Relaxed structures: W(110) on TaN-ended TaN(10−11) (tungsten carbide structure)

The metal film is strained to fit the substrate, and the learned potential PET-MAD placed it. DFT then relaxed the substrate's upper half and the film's two nearest planes, with the rest of the film rigid.

The substrate's slab alone (20 N and 20 Ta atoms), relaxed in r2SCAN+rVV10:
40
Lattice="5.153 -2.7372 0 6.1273 5.4745 0 0 0 27.5458" pbc="T T F"
Ta 2.231 0.85 5.5
Ta 6.339 0.85 5.5
Ta 5.294 3.588 5.5
Ta 9.403 3.588 5.5
N 0.232 0.087 5.837
N 4.34 0.087 5.837
N 3.295 2.825 5.837
N 7.404 2.825 5.837
Ta 5.299 -1.114 7.373
Ta 4.254 1.623 7.373
Ta 8.363 1.623 7.373
Ta 7.318 4.36 7.373
N 2.211 0.843 7.665
N 6.319 0.843 7.665
N 5.274 3.58 7.665
N 9.383 3.58 7.665
Ta 3.204 -0.345 9.279
Ta 7.313 -0.345 9.279
Ta 6.268 2.392 9.279
Ta 10.377 2.392 9.279
N 5.259 -1.129 9.597
N 4.214 1.608 9.597
N 8.322 1.608 9.597
N 7.278 4.346 9.597
Ta 1.105 0.423 11.195
Ta 5.213 0.423 11.195
Ta 4.169 3.16 11.195
Ta 8.277 3.161 11.195
N 3.166 -0.358 11.507
N 7.274 -0.358 11.507
N 6.229 2.38 11.507
N 10.338 2.38 11.507
Ta 4.241 -1.514 13.068
Ta 3.196 1.223 13.068
Ta 7.305 1.223 13.068
Ta 6.26 3.961 13.068
N 0.96 0.37 13.332
N 5.068 0.37 13.332
N 4.024 3.107 13.332
N 8.132 3.107 13.332

The strained film alone (24 W atoms), relaxed in r2SCAN+rVV10:
24
Lattice="5.153 -2.7372 0 6.1273 5.4745 0 0 0 27.5458" pbc="T T F"
W 4.338 -0.705 15.722
W 1.761 0.663 15.722
W 7.239 0.663 15.722
W 4.663 2.032 15.722
W 10.14 2.032 15.722
W 7.564 3.401 15.722
W 2.888 -1.39 17.808
W 0.311 -0.022 17.808
W 5.789 -0.022 17.808
W 3.213 1.347 17.808
W 8.691 1.347 17.808
W 6.114 2.716 17.808
W 4.339 -0.706 20.012
W 1.763 0.663 20.012
W 7.241 0.663 20.012
W 4.664 2.031 20.012
W 10.142 2.031 20.012
W 7.566 3.4 20.012
W 2.889 -1.39 22.247
W 0.312 -0.022 22.247
W 5.79 -0.022 22.247
W 3.214 1.347 22.247
W 8.691 1.347 22.247
W 6.115 2.716 22.247
